Relaxed surfaces of CsTe8Rh48 (P4mm)

Miller indices refer to the conventional cell with roughly a = 5.4 Å, c = 34.0 Å. A slab's termination, or an adsorbate's site, needn't be the most stable one. Unless it was free, the lattice is the bulk crystal's, which may come from another functional.

A (001) slab (1 Cs, 48 Rh and 8 Te atoms), relaxed in r2SCAN+rVV10 with the first 39 atoms held:
57
Lattice="5.4149 0 0 0 5.4149 0 0 0 47.401" pbc="T T F"
Cs 0 0 14.284
Te 2.707 0 16.955
Te 0 2.707 16.955
Rh 1.353 1.353 18.701
Rh 4.062 1.353 18.701
Rh 1.353 4.062 18.701
Rh 4.062 4.062 18.701
Rh 0 0 20.59
Rh 2.707 0 20.582
Rh 0 2.707 20.582
Rh 2.707 2.707 20.588
Rh 1.354 1.354 22.449
Rh 4.061 1.354 22.449
Rh 1.354 4.061 22.449
Rh 4.061 4.061 22.449
Rh 0 0 24.328
Rh 2.707 0 24.325
Rh 0 2.707 24.325
Rh 2.707 2.707 24.328
Rh 1.354 1.354 26.208
Rh 4.061 1.354 26.208
Rh 1.354 4.061 26.208
Rh 4.061 4.061 26.208
Rh 0 0 28.079
Rh 2.707 0 28.08
Rh 0 2.707 28.08
Rh 2.707 2.707 28.078
Rh 1.354 1.354 29.95
Rh 4.061 1.354 29.95
Rh 1.354 4.061 29.95
Rh 4.061 4.061 29.95
Rh 0 0 31.83
Rh 2.707 0 31.833
Rh 0 2.707 31.833
Rh 2.707 2.707 31.828
Rh 1.354 1.354 33.711
Rh 4.061 1.354 33.711
Rh 1.354 4.061 33.711
Rh 4.061 4.061 33.711
Te 0 0 8.185
Te 2.707 2.707 8.154
Rh 1.358 1.358 9.893
Rh 4.057 1.358 9.893
Rh 1.358 4.057 9.893
Rh 4.057 4.057 9.893
Te 2.707 0 11.626
Te 0 2.707 11.626
Rh 0 0 35.583
Rh 2.707 0 35.569
Rh 0 2.707 35.569
Rh 2.707 2.707 35.583
Rh 1.354 1.354 37.457
Rh 4.061 1.354 37.457
Rh 1.354 4.061 37.457
Rh 4.061 4.061 37.457
Te 2.707 0 39.208
Te 0 2.707 39.208

A (102) slab (3 Cs, 144 Rh and 24 Te atoms), relaxed in r2SCAN+rVV10 with the first 72 atoms held:
171
Lattice="5.4149 0 0 0 35.3949 0 0 0 31.5635" pbc="T T F"
Rh 0 7.819 12.631
Rh 2.707 7.817 12.631
Rh 1.354 21.56 12.782
Rh 4.061 21.56 12.782
Te 0 26.229 12.86
Te 0 35.367 12.953
Rh 1.354 13.586 13.063
Rh 4.061 13.586 13.063
Rh 1.354 5.616 13.345
Rh 4.061 5.616 13.345
Rh 0 19.35 13.493
Rh 2.707 19.357 13.496
Rh 0 11.39 13.779
Rh 2.707 11.392 13.78
Te 2.707 29.495 13.91
Rh 0 3.425 14.063
Rh 2.707 3.43 14.065
Rh 1.354 17.167 14.213
Rh 4.061 17.167 14.213
Rh 1.354 9.195 14.495
Rh 4.061 9.195 14.495
Te 0 22.817 14.608
Rh 1.359 27.439 14.677
Rh 4.056 27.439 14.677
Cs 0 31.996 14.714
Rh 1.353 1.219 14.777
Rh 4.062 1.219 14.777
Rh 0 14.961 14.927
Rh 2.707 14.964 14.928
Rh 0 6.988 15.208
Rh 2.707 6.991 15.209
Rh 1.354 20.731 15.359
Rh 4.061 20.731 15.359
Te 2.707 25.365 15.427
Te 2.707 34.538 15.531
Rh 1.354 12.758 15.64
Rh 4.061 12.758 15.64
Rh 1.354 4.788 15.923
Rh 4.061 4.788 15.923
Rh 0 18.528 16.073
Rh 2.707 18.522 16.071
Rh 0 10.563 16.357
Rh 2.707 10.562 16.357
Te 0 28.666 16.488
Rh 0 2.604 16.643
Rh 2.707 2.597 16.641
Rh 1.354 16.338 16.791
Rh 4.061 16.338 16.791
Rh 1.354 8.366 17.073
Rh 4.061 8.366 17.073
Te 2.707 21.989 17.185
Rh 1.359 26.614 17.244
Rh 4.056 26.614 17.244
Rh 1.353 0.391 17.353
Rh 4.062 0.391 17.353
Rh 0 14.136 17.505
Rh 2.707 14.132 17.504
Rh 0 6.163 17.787
Rh 2.707 6.16 17.786
Rh 1.354 19.903 17.937
Rh 4.061 19.903 17.937
Te 0 24.573 18.016
Te 0 33.71 18.108
Rh 1.354 11.93 18.218
Rh 4.061 11.93 18.218
Rh 1.354 3.959 18.5
Rh 4.061 3.959 18.5
Rh 0 17.693 18.649
Rh 2.707 17.701 18.651
Rh 0 9.734 18.934
Rh 2.707 9.735 18.935
Te 2.707 27.838 19.065
Te 2.707 31.113 8.055
Te 0 23.339 8.232
Rh 1.361 7.27 8.361
Rh 4.054 7.27 8.361
Rh 0 20.776 8.392
Rh 2.707 20.799 8.468
Rh 0 12.973 8.79
Rh 2.707 12.976 8.79
Rh 0 5.141 8.97
Rh 2.707 5.128 8.98
Cs 0 33.74 9.01
Rh 1.353 18.726 9.171
Rh 4.062 18.726 9.171
Rh 1.351 10.831 9.422
Rh 4.064 10.831 9.422
Rh 1.307 29.473 9.382
Rh 4.108 29.473 9.382
Rh 1.341 3.035 9.623
Rh 4.074 3.035 9.623
Rh 0 16.585 9.864
Rh 2.707 16.57 9.87
Rh 0 8.686 10.079
Rh 2.707 8.687 10.07
Rh 1.348 22.315 10.15
Rh 4.067 22.315 10.15
Te 2.707 27.489 10.11
Te 2.707 0.893 10.169
Rh 1.352 14.41 10.494
Rh 4.063 14.41 10.494
Rh 1.35 6.457 10.819
Rh 4.065 6.457 10.819
Rh 0 20.15 10.959
Rh 2.707 20.167 10.954
Rh 0 12.197 11.242
Rh 2.707 12.202 11.245
Te 0 30.494 11.249
Rh 0 4.24 11.514
Rh 2.707 4.241 11.543
Rh 1.357 17.951 11.686
Rh 4.058 17.951 11.686
Te 2.707 23.658 11.881
Rh 1.355 9.997 11.952
Rh 4.059 9.997 11.952
Rh 1.314 28.391 12.052
Rh 4.1 28.391 12.052
Rh 1.36 2.03 12.16
Rh 4.055 2.03 12.16
Rh 2.707 15.747 12.376
Rh 0 15.759 12.371
Rh 0 1.774 19.196
Rh 2.707 1.779 19.228
Rh 1.361 15.508 19.333
Rh 4.054 15.508 19.333
Rh 1.353 7.57 19.622
Rh 4.062 7.57 19.622
Te 0 21.115 19.815
Rh 1.374 25.724 19.887
Rh 4.041 25.724 19.887
Rh 0 13.32 20.023
Rh 2.707 13.323 20.03
Rh 1.363 34.948 19.963
Rh 4.052 34.948 19.963
Rh 0 5.363 20.307
Rh 2.707 5.369 20.313
Rh 1.36 19.059 20.573
Rh 4.054 19.059 20.573
Te 2.707 23.605 20.578
Rh 1.355 11.116 20.755
Rh 4.06 11.116 20.755
Rh 1.354 3.16 21.059
Rh 4.061 3.16 21.059
Te 2.707 33.032 21.056
Rh 0 16.821 21.152
Rh 2.707 16.804 21.183
Rh 0 8.891 21.513
Rh 2.707 8.889 21.5
Rh 0 1.032 21.695
Rh 2.707 1.004 21.749
Rh 1.343 14.664 21.875
Rh 4.072 14.664 21.875
Te 0 26.576 21.888
Cs 0 30.628 22.031
Rh 1.349 6.736 22.144
Rh 4.066 6.736 22.144
Rh 0 12.515 22.545
Rh 1.409 24.556 22.493
Rh 4.006 24.556 22.493
Rh 2.707 12.507 22.551
Te 2.707 20.018 22.611
Rh 1.33 34.427 22.684
Rh 4.085 34.427 22.684
Rh 0 4.588 22.774
Rh 2.707 4.589 22.761
Rh 1.309 17.926 23.027
Rh 4.106 17.926 23.027
Rh 1.353 10.358 23.198
Rh 4.062 10.358 23.198
Te 0 22.756 23.513
Te 0 33.546 24.63

A (112) slab (3 Cs, 144 Rh and 24 Te atoms), relaxed in r2SCAN+rVV10 with the first 78 atoms held:
171
Lattice="7.6579 0 0 0 34.5565 0 0 0 30.2572" pbc="T T F"
Rh 0 12.515 12.522
Rh 3.829 12.515 12.522
Rh 1.914 4.781 12.728
Rh 5.743 4.781 12.728
Rh 0 22.083 12.733
Rh 3.829 22.083 12.733
Rh 1.915 14.34 12.937
Rh 5.743 14.34 12.937
Rh 0 6.601 13.141
Rh 3.829 6.601 13.141
Te 1.914 23.795 13.122
Te 5.743 23.795 13.122
Cs 0 32.772 13.199
Rh 0 16.172 13.353
Rh 3.829 16.173 13.353
Rh 1.914 8.431 13.557
Rh 5.743 8.431 13.557
Rh 1.914 18.007 13.77
Rh 5.744 18.007 13.77
Rh 0 10.266 13.974
Rh 3.829 10.266 13.974
Rh 0 28.105 14.109
Rh 3.829 28.109 14.094
Rh 1.913 2.522 14.177
Rh 5.744 2.522 14.177
Rh 0 19.827 14.184
Rh 3.829 19.826 14.183
Rh 1.914 12.092 14.389
Rh 5.743 12.092 14.389
Te 1.914 29.786 14.483
Te 5.743 29.786 14.483
Rh 0 4.364 14.596
Rh 3.829 4.362 14.596
Rh 1.914 21.659 14.6
Rh 5.743 21.659 14.6
Rh 0 13.916 14.804
Rh 3.829 13.916 14.803
Rh 1.914 6.177 15.008
Rh 5.744 6.177 15.008
Rh 1.914 15.752 15.221
Rh 5.743 15.752 15.221
Rh 0 8.009 15.424
Rh 3.829 8.009 15.424
Rh 0 17.583 15.637
Rh 3.829 17.583 15.637
Te 0 25.981 15.582
Te 3.829 26.017 15.59
Te 1.914 0.396 15.657
Te 5.743 0.396 15.657
Rh 1.914 9.842 15.841
Rh 5.743 9.842 15.841
Rh 0 2.098 16.043
Rh 3.829 2.097 16.045
Rh 1.914 19.395 16.049
Rh 5.743 19.395 16.049
Rh 1.907 27.683 15.969
Rh 5.751 27.683 15.969
Rh 0 11.667 16.256
Rh 3.829 11.666 16.256
Rh 1.914 3.933 16.461
Rh 5.743 3.933 16.461
Rh 0 21.234 16.467
Rh 3.829 21.234 16.467
Rh 1.914 13.492 16.67
Rh 5.744 13.492 16.67
Rh 0 5.752 16.875
Rh 3.829 5.752 16.875
Te 1.914 22.947 16.856
Te 5.743 22.947 16.856
Cs 3.829 31.923 16.932
Rh 0 15.324 17.087
Rh 3.829 15.323 17.087
Rh 1.914 7.582 17.291
Rh 5.743 7.582 17.291
Rh 1.915 17.159 17.504
Rh 5.743 17.159 17.504
Rh 0 9.418 17.708
Rh 3.829 9.418 17.708
Te 1.899 2.66 7.765
Te 5.759 2.66 7.765
Rh 0 4.113 8.567
Rh 3.829 4.073 8.577
Cs 3.829 34.078 8.932
Rh 1.924 5.766 9.089
Rh 5.734 5.766 9.089
Rh 0 7.504 9.546
Rh 3.829 7.51 9.547
Rh 1.914 9.284 9.962
Rh 5.744 9.284 9.962
Rh 0 29.317 10.227
Rh 3.829 29.299 10.203
Rh 1.912 3.418 10.323
Rh 5.746 3.418 10.323
Rh 0 11.091 10.348
Rh 3.829 11.091 10.349
Te 1.923 30.904 10.388
Te 5.735 30.904 10.388
Rh 1.915 12.918 10.757
Rh 5.743 12.918 10.757
Rh 0 5.228 10.869
Rh 3.829 5.227 10.865
Rh 0 14.747 11.168
Rh 3.829 14.748 11.168
Rh 1.914 7.045 11.317
Rh 5.744 7.045 11.317
Rh 1.914 16.567 11.594
Rh 5.743 16.567 11.594
Rh 0 8.875 11.739
Rh 3.829 8.875 11.741
Te 0 27.204 11.699
Te 3.829 27.19 11.69
Te 1.914 1.302 11.819
Te 5.744 1.302 11.819
Rh 0 18.392 12.004
Rh 3.829 18.392 12.004
Rh 1.914 10.699 12.135
Rh 5.744 10.699 12.135
Rh 1.921 28.827 12.097
Rh 5.737 28.827 12.097
Rh 0 2.968 12.287
Rh 3.829 2.97 12.279
Rh 1.915 20.212 12.389
Rh 5.743 20.212 12.389
Rh 1.915 1.814 17.911
Rh 5.743 1.814 17.911
Rh 0 18.988 17.923
Rh 3.829 18.988 17.924
Rh 0 27.055 17.942
Rh 3.829 27.077 17.951
Rh 1.915 11.241 18.096
Rh 5.743 11.241 18.096
Rh 0 3.552 18.226
Rh 3.829 3.553 18.228
Rh 1.915 20.818 18.385
Rh 5.743 20.818 18.385
Te 1.905 28.677 18.382
Te 5.753 28.677 18.382
Rh 0 13.066 18.512
Rh 3.829 13.065 18.512
Rh 1.915 5.354 18.646
Rh 5.743 5.354 18.646
Rh 1.914 14.89 18.925
Rh 5.743 14.89 18.925
Rh 0 7.193 19.062
Rh 3.829 7.192 19.062
Rh 0 16.686 19.31
Rh 3.829 16.686 19.31
Rh 1.914 9.019 19.469
Rh 5.743 9.019 19.469
Te 0 25.006 19.616
Te 3.829 25.015 19.616
Rh 1.914 18.509 19.751
Rh 5.743 18.509 19.751
Rh 0 10.845 19.877
Rh 3.829 10.845 19.877
Rh 1.913 26.594 19.862
Rh 5.745 26.594 19.862
Rh 1.914 12.657 20.284
Rh 5.743 12.657 20.284
Rh 0 20.317 20.267
Rh 3.829 20.317 20.267
Rh 0 14.463 20.702
Rh 3.829 14.463 20.702
Te 1.914 21.919 20.814
Te 5.743 21.919 20.814
Rh 1.914 16.278 21.114
Rh 5.743 16.278 21.114
Rh 0 18.013 21.523
Rh 3.829 18.013 21.523
Rh 1.914 19.638 22.064
Rh 5.743 19.638 22.064

A (111) slab (3 Cs, 144 Rh and 24 Te atoms), relaxed in r2SCAN+rVV10 with the first 67 atoms held:
171
Lattice="7.6579 0 0 3.8289 33.9142 0 0 0 28.7054" pbc="T T F"
Rh 3.829 18.997 12.285
Rh 7.658 18.997 12.286
Rh 1.915 3.867 12.493
Rh 5.742 3.867 12.493
Rh 5.743 20.843 12.495
Rh 9.572 20.843 12.495
Rh 3.829 5.744 12.706
Rh 7.658 5.742 12.706
Rh 3.829 22.717 12.708
Rh 7.658 22.717 12.708
Rh 1.915 7.591 12.916
Rh 5.743 7.591 12.916
Te 5.743 24.462 12.906
Te 9.572 24.462 12.906
Rh 3.829 9.458 13.128
Rh 7.658 9.457 13.128
Rh 1.915 11.325 13.341
Rh 5.743 11.325 13.341
Rh 3.829 28.856 13.398
Rh 7.658 28.854 13.413
Rh 3.829 13.185 13.552
Rh 7.658 13.184 13.552
Te 5.743 30.566 13.6
Te 9.572 30.566 13.6
Rh 1.915 15.044 13.763
Rh 5.743 15.044 13.763
Rh 3.829 16.912 13.975
Rh 7.658 16.91 13.975
Te 1.914 1.916 14.198
Te 5.743 1.916 14.198
Rh 5.744 18.781 14.188
Rh 9.572 18.781 14.188
Rh 3.829 3.651 14.394
Rh 7.658 3.65 14.396
Rh 3.829 20.634 14.398
Rh 7.658 20.635 14.398
Rh 1.914 5.52 14.608
Rh 5.743 5.52 14.608
Rh 5.743 22.501 14.61
Rh 9.572 22.501 14.61
Rh 3.829 7.374 14.818
Rh 7.658 7.374 14.819
Rh 1.914 9.239 15.03
Rh 5.743 9.239 15.03
Te 3.829 26.942 15.115
Te 7.658 26.905 15.111
Rh 3.829 11.109 15.243
Rh 7.658 11.109 15.243
Rh 5.751 28.639 15.308
Rh 9.565 28.639 15.308
Rh 1.914 12.97 15.454
Rh 5.743 12.97 15.454
Rh 3.829 14.828 15.665
Rh 7.658 14.828 15.666
Cs 3.829 32.96 15.799
Rh 1.914 16.698 15.878
Rh 5.743 16.698 15.878
Rh 3.829 18.565 16.09
Rh 7.658 18.565 16.09
Rh 1.913 3.434 16.298
Rh 5.744 3.434 16.298
Rh 5.743 20.411 16.3
Rh 9.572 20.411 16.3
Rh 3.829 5.309 16.511
Rh 7.658 5.312 16.511
Rh 3.829 22.285 16.513
Rh 7.658 22.285 16.513
Cs 7.658 0.231 7.726
Rh 1.914 4.614 8.656
Rh 5.744 4.614 8.656
Rh 3.829 6.281 9.026
Rh 7.658 6.283 9.025
Rh 1.914 8.05 9.238
Rh 5.744 8.05 9.238
Rh 3.829 9.912 9.442
Rh 7.658 9.912 9.442
Rh 3.829 29.603 9.396
Rh 7.658 29.632 9.423
Te 5.732 31.221 9.356
Te 9.584 31.221 9.356
Rh 1.915 11.762 9.659
Rh 5.743 11.762 9.659
Rh 3.829 13.614 9.873
Rh 7.658 13.613 9.873
Rh 1.914 15.47 10.081
Rh 5.743 15.47 10.081
Te 1.915 2.488 10.151
Te 5.743 2.488 10.151
Rh 3.829 17.32 10.279
Rh 7.658 17.32 10.279
Rh 3.829 4.124 10.54
Rh 7.658 4.124 10.535
Rh 5.744 19.19 10.482
Rh 9.572 19.19 10.482
Rh 3.829 21.036 10.701
Rh 7.658 21.036 10.701
Rh 1.915 5.977 10.849
Rh 5.743 5.977 10.849
Rh 5.743 22.801 10.835
Rh 9.572 22.801 10.835
Rh 3.829 7.859 11.068
Rh 7.658 7.858 11.068
Te 3.829 27.675 11.113
Te 7.658 27.693 11.118
Rh 1.914 9.688 11.252
Rh 5.744 9.688 11.252
Rh 5.736 29.353 11.324
Rh 9.58 29.353 11.324
Rh 3.829 11.546 11.463
Rh 7.658 11.546 11.463
Rh 1.914 13.407 11.679
Rh 5.743 13.407 11.679
Cs 7.658 33.43 11.789
Rh 3.829 15.269 11.886
Rh 7.658 15.269 11.886
Rh 5.743 17.14 12.096
Rh 9.572 17.14 12.096
Rh 1.915 7.175 16.692
Rh 5.743 7.175 16.692
Te 5.744 24.001 16.786
Te 9.572 24.001 16.786
Rh 3.829 9.048 16.892
Rh 7.658 9.048 16.893
Rh 1.915 10.904 17.119
Rh 5.743 10.904 17.119
Rh 3.829 12.755 17.336
Rh 7.658 12.755 17.336
Rh 3.829 28.192 17.362
Rh 7.658 28.17 17.357
Rh 1.914 14.606 17.54
Rh 5.743 14.606 17.54
Te 5.754 29.825 17.63
Te 9.562 29.825 17.63
Rh 3.829 16.462 17.736
Rh 7.658 16.462 17.736
Rh 5.743 18.332 17.956
Rh 9.572 18.332 17.956
Rh 3.829 3.399 18.194
Rh 7.658 3.4 18.192
Rh 3.829 20.198 18.188
Rh 7.658 20.198 18.188
Te 1.914 1.746 18.349
Te 5.744 1.746 18.349
Rh 1.914 5.179 18.326
Rh 5.744 5.179 18.326
Rh 3.829 7.014 18.503
Rh 7.658 7.015 18.503
Rh 5.743 22.052 18.491
Rh 9.572 22.052 18.491
Rh 1.915 8.847 18.704
Rh 5.743 8.847 18.704
Rh 3.829 10.69 18.929
Rh 7.658 10.689 18.929
Rh 1.914 12.548 19.142
Rh 5.743 12.548 19.142
Te 3.829 26.29 19.232
Te 7.658 26.288 19.235
Rh 5.742 27.894 19.307
Rh 9.573 27.894 19.307
Rh 3.829 14.407 19.354
Rh 7.658 14.407 19.354
Rh 1.915 16.255 19.545
Rh 5.743 16.255 19.545
Rh 3.829 18.08 19.759
Rh 7.658 18.08 19.759
Rh 5.743 19.872 20.023
Rh 9.572 19.872 20.023
Rh 3.829 21.617 20.313
Rh 7.658 21.618 20.313
Te 5.743 23.181 20.867
Te 9.573 23.181 20.867

A (103) slab (3 Cs, 144 Rh and 24 Te atoms), relaxed in r2SCAN+rVV10 with the first 70 atoms held:
171
Lattice="5.4149 0 0 0 37.4086 0 0 0 31.0258" pbc="T T F"
Rh 0 5.437 12.663
Rh 2.707 5.439 12.664
Rh 0 17.916 12.668
Rh 2.707 17.924 12.672
Te 0 24.818 12.989
Rh 1.354 3.158 13.068
Rh 4.061 3.158 13.068
Rh 1.354 15.655 13.08
Rh 4.061 15.655 13.08
Rh 0 0.896 13.48
Rh 2.707 0.889 13.477
Rh 0 13.372 13.483
Rh 2.707 13.375 13.484
Rh 1.354 11.091 13.886
Rh 4.061 11.091 13.886
Rh 1.353 36.015 13.878
Rh 4.062 36.015 13.878
Te 0 21.197 14.25
Rh 0 8.819 14.294
Rh 2.707 8.817 14.293
Te 0 33.855 14.34
Te 2.707 27.907 14.479
Rh 1.354 6.544 14.7
Rh 4.061 6.544 14.7
Rh 1.354 19.028 14.707
Rh 4.061 19.028 14.707
Rh 1.359 25.766 14.955
Rh 4.056 25.766 14.955
Rh 0 4.263 15.103
Rh 2.707 4.261 15.102
Rh 0 16.747 15.11
Rh 2.707 16.741 15.107
Te 2.707 23.608 15.412
Rh 1.354 1.983 15.506
Rh 4.061 1.983 15.506
Rh 1.354 14.479 15.52
Rh 4.061 14.479 15.52
Cs 0 30.273 15.619
Rh 0 12.199 15.923
Rh 2.707 12.195 15.921
Rh 0 37.122 15.916
Rh 2.707 37.127 15.918
Rh 1.354 9.916 16.325
Rh 4.061 9.916 16.325
Rh 1.353 34.839 16.318
Rh 4.062 34.839 16.318
Rh 0 7.642 16.732
Rh 2.707 7.643 16.732
Te 2.707 20.021 16.688
Te 2.707 32.679 16.779
Te 0 26.731 16.918
Rh 1.354 5.369 17.139
Rh 4.061 5.369 17.139
Rh 1.354 17.852 17.145
Rh 4.061 17.852 17.145
Rh 1.359 24.595 17.384
Rh 4.056 24.595 17.384
Rh 0 3.085 17.541
Rh 2.707 3.087 17.542
Rh 0 15.565 17.546
Rh 2.707 15.572 17.549
Rh 1.354 0.807 17.945
Rh 4.061 0.807 17.945
Te 0 22.466 17.867
Rh 1.354 13.303 17.958
Rh 4.061 13.303 17.958
Rh 0 11.021 18.361
Rh 2.707 11.024 18.362
Rh 2.707 35.947 18.354
Rh 0 35.953 18.358
Te 0 22.743 8.291
Rh 1.346 5.502 8.354
Rh 4.069 5.502 8.354
Rh 0 3.297 8.675
Rh 2.707 3.312 8.661
Rh 0 15.589 8.766
Rh 2.707 15.59 8.776
Te 2.707 30.211 8.843
Rh 1.365 1.142 9.031
Rh 4.05 1.142 9.031
Rh 1.349 13.371 9.115
Rh 4.066 13.371 9.115
Te 0 36.363 9.243
Rh 0 11.142 9.503
Rh 2.707 11.142 9.51
Rh 1.336 21.154 9.691
Rh 4.078 21.154 9.691
Rh 1.357 8.882 9.892
Rh 4.058 8.882 9.892
Rh 1.304 28.427 9.963
Rh 4.111 28.427 9.963
Rh 0 6.653 10.247
Cs 0 32.627 10.173
Rh 2.707 6.655 10.251
Rh 0 19.022 10.319
Rh 2.707 19.025 10.278
Te 2.707 26.367 10.432
Rh 1.358 4.355 10.677
Rh 4.057 4.355 10.677
Rh 1.353 16.795 10.653
Rh 4.062 16.795 10.653
Rh 0 2.06 11.094
Rh 2.707 2.061 11.067
Rh 0 14.517 11.1
Rh 2.707 14.504 11.094
Rh 1.342 37.188 11.394
Rh 4.073 37.188 11.394
Rh 1.353 12.234 11.5
Rh 4.062 12.234 11.5
Te 2.707 22.327 11.478
Rh 0 9.976 11.884
Rh 2.707 9.969 11.887
Te 0 29.213 11.948
Te 2.707 35.048 11.879
Rh 1.369 20.233 12.248
Rh 4.046 20.233 12.248
Rh 1.352 7.705 12.279
Rh 4.062 7.705 12.279
Rh 1.325 27.045 12.479
Rh 4.09 27.045 12.479
Rh 1.355 8.757 18.748
Rh 4.06 8.757 18.748
Rh 1.342 33.636 18.798
Rh 4.073 33.636 18.798
Rh 0 6.49 19.139
Rh 2.707 6.485 19.141
Te 0 18.821 19.15
Te 2.707 25.414 19.417
Rh 1.355 4.228 19.525
Rh 4.06 4.228 19.525
Rh 1.363 16.676 19.62
Rh 4.052 16.676 19.62
Te 0 31.573 19.617
Rh 0 1.953 19.931
Rh 2.707 1.951 19.924
Rh 2.707 14.396 19.934
Rh 1.359 23.272 19.902
Rh 4.056 23.272 19.902
Rh 0 14.402 19.959
Rh 1.349 12.109 20.349
Rh 4.066 12.109 20.349
Te 2.707 21.105 20.365
Rh 1.352 37.073 20.372
Rh 4.063 37.073 20.372
Rh 2.707 34.878 20.714
Rh 0 9.809 20.777
Rh 2.707 9.81 20.781
Rh 0 34.833 20.752
Rh 1.351 7.58 21.133
Rh 4.064 7.58 21.133
Rh 1.375 32.757 21.409
Rh 4.04 32.757 21.409
Rh 0 5.318 21.516
Rh 2.707 5.322 21.523
Te 2.707 17.539 21.737
Rh 1.36 3.09 21.91
Rh 4.055 3.09 21.91
Rh 1.346 15.339 21.983
Rh 4.069 15.339 21.983
Te 0 23.974 21.988
Rh 0 0.872 22.249
Rh 2.707 0.87 22.259
Rh 2.707 13.178 22.349
Rh 0 13.158 22.366
Rh 1.412 21.897 22.365
Rh 4.003 21.897 22.365
Cs 0 29.135 22.538
Rh 1.361 10.971 22.672
Rh 4.054 10.971 22.672
Te 0 20.005 23.187
Te 2.707 31.646 23.274

A (103) slab (3 Cs, 144 Rh and 24 Te atoms), relaxed in r2SCAN+rVV10 with the first 66 atoms held:
171
Lattice="5.4149 0 0 0 37.4086 0 0 0 30.6169" pbc="T T F"
Te 0 24.818 12.58
Rh 1.354 3.158 12.659
Rh 4.061 3.158 12.659
Rh 1.354 15.655 12.671
Rh 4.061 15.655 12.671
Rh 0 0.896 13.071
Rh 2.707 0.889 13.068
Rh 0 13.372 13.074
Rh 2.707 13.375 13.075
Rh 1.354 11.091 13.477
Rh 4.061 11.091 13.477
Rh 1.353 36.015 13.469
Rh 4.062 36.015 13.469
Te 0 21.197 13.841
Rh 0 8.819 13.885
Rh 2.707 8.817 13.884
Te 0 33.855 13.931
Te 2.707 27.907 14.07
Rh 1.354 6.544 14.291
Rh 4.061 6.544 14.291
Rh 1.354 19.028 14.298
Rh 4.061 19.028 14.298
Rh 1.359 25.766 14.546
Rh 4.056 25.766 14.546
Rh 0 4.263 14.694
Rh 2.707 4.261 14.693
Rh 0 16.747 14.701
Rh 2.707 16.741 14.698
Te 2.707 23.608 15.003
Rh 1.354 1.983 15.097
Rh 4.061 1.983 15.097
Rh 1.354 14.479 15.111
Rh 4.061 14.479 15.111
Cs 0 30.273 15.21
Rh 0 12.199 15.514
Rh 2.707 12.195 15.512
Rh 0 37.122 15.507
Rh 2.707 37.127 15.509
Rh 1.354 9.916 15.916
Rh 4.061 9.916 15.916
Rh 1.353 34.839 15.909
Rh 4.062 34.839 15.909
Rh 0 7.642 16.323
Rh 2.707 7.643 16.324
Te 2.707 20.021 16.28
Te 2.707 32.679 16.37
Te 0 26.731 16.509
Rh 1.354 5.369 16.73
Rh 4.061 5.369 16.73
Rh 1.354 17.852 16.736
Rh 4.061 17.852 16.736
Rh 1.359 24.595 16.975
Rh 4.056 24.595 16.975
Rh 0 3.085 17.132
Rh 2.707 3.087 17.133
Rh 0 15.565 17.137
Rh 2.707 15.572 17.14
Rh 1.354 0.807 17.536
Rh 4.061 0.807 17.536
Rh 1.354 13.303 17.549
Rh 4.061 13.303 17.549
Te 0 22.466 17.458
Rh 2.707 35.947 17.945
Rh 0 35.953 17.949
Rh 0 11.021 17.952
Rh 2.707 11.024 17.953
Te 0 22.723 7.867
Rh 2.707 3.357 8.34
Rh 0 3.301 8.361
Rh 0 15.579 8.356
Rh 2.707 15.579 8.368
Te 2.707 30.222 8.437
Rh 1.389 1.163 8.609
Rh 4.026 1.163 8.609
Rh 1.348 13.358 8.709
Rh 4.066 13.358 8.709
Te 0 36.401 8.833
Rh 0 11.129 9.097
Rh 2.707 11.13 9.104
Rh 1.336 21.147 9.281
Rh 4.079 21.147 9.281
Rh 1.356 8.861 9.501
Rh 4.059 8.861 9.501
Rh 1.304 28.442 9.561
Rh 4.11 28.442 9.561
Cs 0 32.648 9.755
Rh 0 6.616 9.889
Rh 2.707 6.622 9.896
Rh 0 19.016 9.92
Rh 2.707 19.02 9.868
Te 2.707 26.382 10.03
Rh 1.35 16.791 10.242
Rh 4.065 16.791 10.242
Rh 1.36 4.405 10.275
Rh 4.055 4.405 10.275
Rh 0 2.079 10.675
Rh 2.707 2.098 10.655
Rh 0 14.513 10.69
Rh 2.707 14.501 10.685
Rh 1.343 37.19 10.995
Rh 4.072 37.19 10.995
Rh 1.353 12.229 11.093
Rh 4.062 12.229 11.093
Te 2.707 22.322 11.066
Rh 0 9.974 11.479
Rh 2.707 9.968 11.481
Te 0 29.229 11.546
Te 2.707 35.055 11.462
Rh 1.369 20.229 11.84
Rh 4.046 20.229 11.84
Rh 1.351 7.706 11.886
Rh 4.064 7.706 11.886
Rh 1.32 27.053 12.074
Rh 4.095 27.053 12.074
Rh 0 5.425 12.291
Rh 2.707 5.432 12.301
Rh 0 17.905 12.28
Rh 2.707 17.919 12.251
Rh 1.356 8.757 18.337
Rh 4.059 8.757 18.337
Rh 1.354 33.633 18.437
Rh 4.061 33.633 18.437
Rh 0 6.487 18.725
Rh 2.707 6.482 18.728
Te 0 18.818 18.741
Te 2.707 25.38 19.01
Rh 1.354 4.222 19.136
Rh 4.061 4.222 19.136
Rh 1.363 16.673 19.212
Rh 4.052 16.673 19.212
Rh 0 1.971 19.525
Rh 2.707 1.961 19.523
Rh 2.707 14.394 19.525
Rh 1.359 23.247 19.495
Rh 4.056 23.247 19.495
Te 0 31.609 19.543
Rh 0 14.4 19.551
Rh 1.349 12.108 19.938
Rh 4.066 12.108 19.938
Te 2.707 21.078 19.947
Rh 1.349 37.127 19.924
Rh 4.066 37.127 19.924
Rh 0 34.904 20.301
Rh 2.707 34.919 20.296
Rh 0 9.804 20.367
Rh 2.707 9.802 20.371
Rh 1.352 7.57 20.726
Rh 4.063 7.57 20.726
Rh 0 5.326 21.115
Rh 2.707 5.322 21.12
Te 2.707 17.533 21.331
Rh 1.371 32.982 21.264
Rh 4.044 32.982 21.264
Rh 1.361 3.057 21.518
Rh 4.054 3.057 21.518
Rh 1.347 15.334 21.576
Rh 4.068 15.334 21.576
Te 0 23.932 21.585
Rh 0 0.796 21.922
Rh 2.707 0.81 21.916
Rh 2.707 13.172 21.94
Rh 0 13.152 21.956
Rh 1.41 21.855 21.951
Rh 4.005 21.855 21.951
Rh 1.361 10.965 22.261
Rh 4.054 10.965 22.261
Rh 1.343 35.953 22.306
Rh 4.071 35.953 22.306
Te 0 19.965 22.782
Te 2.707 33.927 23.381
Cs 0 31.381 24.041
